Relaxed point defects in BeSnP2 (I-42d)

Each is one defect in a periodic cell, named by the atoms that it adds and removes. Nearby atoms may have rearranged, and its site needn't be the most stable one. Unless it was free, the lattice is the bulk crystal's, which may come from another functional.

Sn in place of one P atom (Be12P23Sn13, charge +1), loosely relaxed in r2SCAN:
48
Lattice="2.7041 -8.1123 -5.4374 2.7041 8.1123 -5.4374 8.1123 -2.7041 5.4374" pbc="T T T"
Be 5.435 -2.68 -8.197
Sn 8.165 -0.002 -8.029
Be 5.168 2.987 -7.811
P 4.106 -3.726 -6.845
P 6.778 -1.667 -6.762
P 4.036 1.566 -6.747
Sn 5.519 -5.301 -5.495
Be 2.777 -2.698 -5.452
Be 8.141 -2.719 -5.427
Sn 5.457 -0.026 -5.407
Sn 10.83 -0.022 -5.413
Sn 5.39 5.451 -5.393
Sn 3.624 -6.804 -4.199
P 12.392 -4.098 -4.117
P 3.806 -1.353 -4.058
P 9.201 -1.358 -4.069
P 7.064 1.357 -4.076
P 3.791 4.045 -4.087
P 7.101 -4.027 -4.041
Be 8.062 5.388 -2.775
Be 8.139 -5.422 -2.713
Sn 5.437 -2.698 -2.712
Sn 10.801 -2.731 -2.727
Be 2.731 0.026 -2.723
Be 8.125 -0.011 -2.729
Sn 5.428 2.698 -2.735
Sn 10.805 2.716 -2.706
P 6.78 -1.074 -1.351
P 1.365 -1.044 -1.362
P 4.093 1.088 -1.375
P 9.474 1.067 -1.362
P 6.765 4.322 -1.368
P 6.831 -6.471 -1.302
P 4.084 -4.299 -1.307
P 9.481 -4.348 -1.335
Be 10.51 5.209 -0.231
Be 5.445 -5.429 0.015
Sn 8.134 -2.696 -0.001
Be 5.414 -0.012 -0.014
Be 10.791 0.007 0.027
Sn 8.06 2.651 -0.016
P 6.496 -4.051 1.344
P 9.818 -6.789 1.357
P 4.324 -1.333 1.356
P 9.743 -1.345 1.381
P 6.47 1.32 1.371
Sn 8.125 0.018 2.733
P 6.657 -1.622 3.98

Sn in place of one P atom (Be12P23Sn13, charge +3), loosely relaxed in r2SCAN:
48
Lattice="2.7041 -8.1123 -5.4374 2.7041 8.1123 -5.4374 8.1123 -2.7041 5.4374" pbc="T T T"
Be 5.49 -2.676 -8.194
Sn 8.197 -0.128 -7.959
Be 5.132 3.007 -7.802
P 4.085 -3.678 -6.877
P 6.775 -1.708 -6.715
P 4.046 1.564 -6.732
Sn 5.477 -5.278 -5.581
Be 2.762 -2.676 -5.467
Be 8.148 -2.759 -5.386
Sn 5.467 -0.019 -5.377
Sn 10.796 -0.022 -5.379
Be 2.708 2.734 -5.392
Sn 5.43 5.427 -5.394
Sn 3.645 -6.762 -4.077
P 12.512 -3.994 -4.062
P 3.792 -1.345 -4.074
P 7.081 1.369 -4.067
P 3.83 4.059 -4.071
P 7.039 -4.066 -4.029
P 9.185 -1.371 -4.036
Be 2.747 0.039 -2.757
Be 8.124 -5.425 -2.725
Sn 5.419 -2.677 -2.723
Sn 10.795 -2.723 -2.696
Be 8.116 0.009 -2.707
Sn 5.458 2.713 -2.724
Be 8.125 5.38 -2.714
P 9.457 -9.657 -1.388
P 1.431 -1.067 -1.388
P 6.77 -1.058 -1.354
P 4.086 1.098 -1.378
P 6.807 -6.48 -1.329
P 4.091 -4.313 -1.335
P 9.451 -4.348 -1.337
P 9.51 1.082 -1.348
P 6.799 4.349 -1.343
Be 10.549 5.091 -0.349
Be 5.436 -5.425 0.012
Sn 8.134 -2.668 0.004
Be 5.431 0.041 -0.024
Sn 8.122 2.7 -0.02
P 9.824 -6.799 1.326
P 6.508 -4.044 1.336
P 4.371 -1.306 1.342
P 9.755 -1.333 1.371
P 6.508 1.373 1.356
Sn 8.121 -5.4 2.72
Sn 8.153 0.055 2.685

Sn in place of one P atom (Be12P23Sn13, atomic moments summing to 0.6 μB), loosely relaxed in r2SCAN:
48
Lattice="2.7041 -8.1123 -5.4374 2.7041 8.1123 -5.4374 8.1123 -2.7041 5.4374" pbc="T T T"
Be 5.431 -2.68 -8.184
Sn 8.181 -0.019 -8.057
Be 5.232 2.895 -7.936
P 4.096 -3.732 -6.833
P 6.789 -1.668 -6.756
P 4.021 1.603 -6.734
Sn 5.503 -5.33 -5.483
Be 2.752 -2.694 -5.45
Be 8.146 -2.719 -5.421
Sn 5.444 -0.017 -5.429
Sn 10.842 -0.005 -5.412
Sn 3.626 -6.785 -4.112
P 12.404 -4.087 -4.112
P 3.806 -1.352 -4.068
P 9.208 -1.351 -4.069
P 7.058 1.358 -4.083
P 3.79 4.057 -4.082
P 7.095 -4.03 -4.048
Be 8.133 -5.42 -2.713
Sn 5.424 -2.71 -2.713
Sn 10.82 -2.715 -2.72
Be 2.721 0.009 -2.723
Be 8.124 -0.004 -2.726
Sn 5.422 2.701 -2.732
Sn 10.797 2.716 -2.722
P 9.382 -9.737 -1.432
P 1.35 -1.069 -1.372
P 6.777 -1.08 -1.358
P 4.087 1.085 -1.378
P 9.465 1.075 -1.355
P 6.771 4.321 -1.367
P 6.824 -6.481 -1.31
P 4.061 -4.31 -1.32
P 9.478 -4.332 -1.345
Be 10.59 5.244 -0.196
Be 5.433 -5.422 -0.004
Sn 2.697 -2.669 0.025
Sn 8.126 -2.699 0.009
Be 5.412 -0.015 -0.014
Be 10.79 0.003 0.03
Sn 8.067 2.662 0.001
P 6.485 -4.056 1.343
P 9.761 -6.739 1.372
P 4.337 -1.349 1.358
P 9.736 -1.344 1.385
P 6.469 1.319 1.373
Be 5.376 -2.719 2.663
Sn 8.121 0.014 2.742

Sn in place of one P atom (Be12P23Sn13, charge +2, atomic moments summing to 0.6 μB), loosely relaxed in r2SCAN:
48
Lattice="2.7041 -8.1123 -5.4374 2.7041 8.1123 -5.4374 8.1123 -2.7041 5.4374" pbc="T T T"
Be 5.458 -2.686 -8.199
Sn 8.189 -0.091 -7.99
Be 5.147 2.99 -7.818
P 4.086 -3.705 -6.866
P 6.77 -1.696 -6.74
P 4.041 1.56 -6.744
Sn 5.509 -5.283 -5.565
Be 2.764 -2.69 -5.46
Be 8.14 -2.744 -5.411
Sn 5.457 -0.03 -5.394
Sn 10.805 -0.027 -5.396
Be 2.69 2.712 -5.407
Be 8.138 2.681 -5.43
Sn 5.409 5.431 -5.392
Sn 3.65 -6.793 -4.151
P 12.439 -4.063 -4.093
P 3.795 -1.355 -4.066
P 9.186 -1.373 -4.053
P 7.068 1.357 -4.076
P 3.806 4.043 -4.085
P 7.068 -4.053 -4.039
Be 8.127 -5.43 -2.721
Sn 5.43 -2.691 -2.723
Sn 10.795 -2.734 -2.712
Be 2.735 0.028 -2.742
Be 8.113 -0.009 -2.722
Sn 5.44 2.698 -2.731
Sn 10.805 2.711 -2.715
Be 8.091 5.376 -2.743
P 9.406 -9.702 -1.418
P 1.4 -1.064 -1.375
P 6.773 -1.073 -1.352
P 4.091 1.084 -1.381
P 9.486 1.066 -1.359
P 6.777 4.329 -1.358
P 6.81 -6.483 -1.322
P 9.462 -4.354 -1.34
P 4.083 -4.31 -1.328
Be 10.525 5.128 -0.295
Sn 8.134 -2.69 -0.002
Be 5.422 0.009 -0.02
Sn 8.086 2.667 -0.024
P 9.81 -6.791 1.34
P 6.496 -4.05 1.334
P 4.353 -1.331 1.346
P 9.744 -1.345 1.374
P 6.487 1.339 1.365
Sn 8.137 0.028 2.71

Sn in place of one P atom (Be32P63Sn33, charge -1), relaxed in r2SCAN:
128
Lattice="10.8164 10.8164 0 -10.8164 10.8164 0 0 10.8164 10.8748" pbc="T T T"
Be 5.401 5.426 0.003
Sn -8.119 8.141 0.014
Sn -2.723 8.108 -0.001
Sn 2.692 8.105 0.001
Sn 8.072 8.085 0.013
Sn -2.722 13.523 0
Sn 8.113 13.517 0.004
P -1.091 9.467 1.348
P 4.318 9.469 1.348
P -6.456 14.896 1.339
P -1.092 14.881 1.349
P 4.318 14.88 1.348
P -1.111 20.253 1.324
P -1.112 4.097 1.373
P -4.365 6.775 1.363
P 1.07 6.76 1.377
P -6.456 9.452 1.363
Sn -9.97 12.173 1.377
P -4.342 12.174 1.372
P 1.066 12.172 1.37
P 6.477 12.173 1.37
P -4.364 17.57 1.376
P 1.07 17.586 1.364
Sn -2.742 5.437 2.707
Be -5.411 8.119 2.714
Be -0.014 8.12 2.72
Be 5.392 8.123 2.723
Sn -2.719 10.814 2.72
Sn 2.694 10.816 2.721
Sn 8.114 10.818 2.713
Be -5.414 13.539 2.723
Be -0.012 13.535 2.718
Be 5.401 13.536 2.718
Sn -8.116 16.199 2.71
Sn -2.719 16.232 2.719
Sn 2.694 16.231 2.719
Be 0.006 18.948 2.721
Sn 2.731 21.61 2.734
Be 10.665 13.683 2.879
P -1.367 7.037 4.083
P -4.069 9.19 4.082
P 1.338 9.192 4.079
P -6.748 12.441 4.095
P -1.362 12.442 4.078
P 4.048 12.447 4.078
P -9.486 14.619 4.109
P -4.059 14.603 4.082
P 1.339 14.603 4.078
P 6.747 14.608 4.077
P -6.779 17.848 4.076
P -1.36 17.86 4.073
P 4.046 17.855 4.081
P -4.065 20.011 4.073
P 1.368 19.977 4.102
P -1.419 23.268 4.139
Be -2.717 8.124 5.435
Be 2.694 8.125 5.436
Sn -0.013 10.815 5.446
Sn 5.401 10.818 5.441
Be -8.117 13.527 5.438
Be -2.711 13.536 5.438
Be 2.693 13.536 5.437
Sn -5.42 16.226 5.436
Sn -0.015 16.23 5.44
Sn 5.391 16.224 5.436
Be -2.713 18.946 5.436
Sn 0.002 21.625 5.418
Sn 5.393 21.636 5.437
Sn -0.002 5.425 5.453
Be 8.069 13.535 5.465
Be 2.684 18.927 5.452
P -1.641 9.461 6.805
P -3.803 12.176 6.774
P 1.614 12.18 6.787
P -7.045 14.88 6.812
P -1.631 14.873 6.811
P 3.773 14.876 6.809
P -9.192 17.584 6.79
P -3.792 17.585 6.787
P 1.618 17.579 6.787
P 7.02 17.58 6.786
P -7.046 20.287 6.805
P -1.629 20.29 6.804
P 3.77 20.281 6.808
P -3.793 22.992 6.79
P 1.617 22.986 6.785
P -1.64 25.699 6.808
Sn 0 8.101 8.145
Be -2.754 10.828 8.118
Be 2.686 16.245 8.143
Sn -0.01 24.338 8.149
Be 2.7 10.84 8.156
Sn 0.001 13.528 8.177
Be -8.12 16.243 8.158
Be -2.712 16.236 8.155
Be 8.101 16.235 8.157
Sn -5.418 18.934 8.159
Sn -0.013 18.922 8.154
Sn 5.392 18.924 8.156
Be -2.709 21.646 8.152
Be 2.695 21.643 8.155
Sn -5.418 24.324 8.157
Sn 5.401 24.339 8.156
P -1.427 11.882 9.447
P -4.064 15.148 9.521
P 1.366 15.176 9.495
P -6.782 17.316 9.52
P -1.364 17.3 9.521
P 4.043 17.299 9.513
P -9.483 20.545 9.49
P 6.746 20.547 9.513
P -4.06 20.562 9.513
P 1.34 20.554 9.515
P -6.755 22.723 9.505
P -1.363 22.716 9.516
P 4.046 22.711 9.516
P -4.07 25.966 9.511
P 1.339 25.967 9.515
P -1.369 28.12 9.51
Be 10.664 21.508 10.715
Sn 2.724 13.542 10.869
Be -5.427 16.242 10.868
Be 0.002 16.234 10.87
Be -5.42 21.644 10.872
Be -0.014 21.644 10.873
Be 5.4 21.643 10.872
Sn 2.692 24.338 10.873
Be -0.016 27.059 10.871
